Relaxed structures from a DFT study of the Σ11 (332)[1-10] symmetric tilt grain boundary in bcc Fe

They can include metastable forms and reference structures, such as a clean host or a free molecule. Learned potentials proposed many of the starting structures, and made any amorphous part.

One form of the boundary (Fe40, net moment 107.4 μB), relaxed in r2SCAN:
{"group": "Pmmn", "origin": 2, "cell": {"a": 4.054, "b": 24.846, "c": 4.754}, "sites": [["Fe", "2a", 0.25, 0.25, 0.8527], ["Fe", "2b", 0.25, 0.75, 0.445], ["Fe", "4e", 0.25, 0.0119, 0.1365], ["Fe", "4e", 0.25, 0.0609, 0.6816], ["Fe", "4e", 0.25, 0.1091, 0.2276], ["Fe", "4e", 0.25, 0.1568, 0.7757], ["Fe", "4e", 0.25, 0.2036, 0.3214], ["Fe", "4e", 0.25, 0.5372, 0.5914], ["Fe", "4e", 0.25, 0.5869, 0.048], ["Fe", "4e", 0.25, 0.6379, 0.5062], ["Fe", "4e", 0.25, 0.6905, 0.97]]}

One form of the boundary (Fe40, net moment 107.4 μB), relaxed in r2SCAN:
{"group": "Pmmn", "origin": 2, "cell": {"a": 4.054, "b": 24.846, "c": 4.754}, "sites": [["Fe", "2a", 0.25, 0.25, 0.5542], ["Fe", "2b", 0.25, 0.75, 0.148], ["Fe", "4e", 0.25, 0.0372, 0.4085], ["Fe", "4e", 0.25, 0.0869, 0.9517], ["Fe", "4e", 0.25, 0.1379, 0.4934], ["Fe", "4e", 0.25, 0.1905, 0.0294], ["Fe", "4e", 0.25, 0.5119, 0.8635], ["Fe", "4e", 0.25, 0.5609, 0.3186], ["Fe", "4e", 0.25, 0.6091, 0.7728], ["Fe", "4e", 0.25, 0.6568, 0.2247], ["Fe", "4e", 0.25, 0.7036, 0.6792]]}

The cleaved cell (Fe40, net moment 108.4 μB), relaxed in r2SCAN:
40
Lattice="4.0538 0 0 0 4.7535 0 0 0 37.8457" pbc="T T F"
Fe 3.038 3.181 7.096
Fe 1.011 4.634 7.502
Fe 3.038 1.002 8.21
Fe 1.011 2.397 8.613
Fe 3.038 3.66 9.383
Fe 1.011 0.242 9.958
Fe 3.038 1.524 10.591
Fe 1.011 2.826 11.177
Fe 3.038 4.125 11.805
Fe 1.011 0.667 12.399
Fe 3.038 1.962 13.022
Fe 1.011 3.257 13.615
Fe 3.038 4.545 14.267
Fe 1.011 1.098 14.816
Fe 3.038 2.358 15.527
Fe 1.011 3.701 16
Fe 3.038 0.151 16.835
Fe 1.011 1.536 17.16
Fe 3.038 2.648 18.312
Fe 1.011 4.062 18.316
Fe 1.011 1.549 19.464
Fe 3.038 0.162 19.775
Fe 1.011 3.712 20.628
Fe 3.038 2.372 21.095
Fe 1.011 1.112 21.811
Fe 3.038 4.556 22.362
Fe 1.011 3.272 23.007
Fe 3.038 1.978 23.592
Fe 1.011 0.68 24.226
Fe 3.038 4.137 24.83
Fe 1.011 2.843 25.444
Fe 3.038 1.545 26.04
Fe 1.011 0.246 26.669
Fe 3.038 3.694 27.257
Fe 1.011 2.41 27.888
Fe 3.038 1.077 28.463
Fe 1.011 4.565 29.231
Fe 3.038 3.173 29.639
Fe 1.011 2.05 30.338
Fe 3.038 0.599 30.75
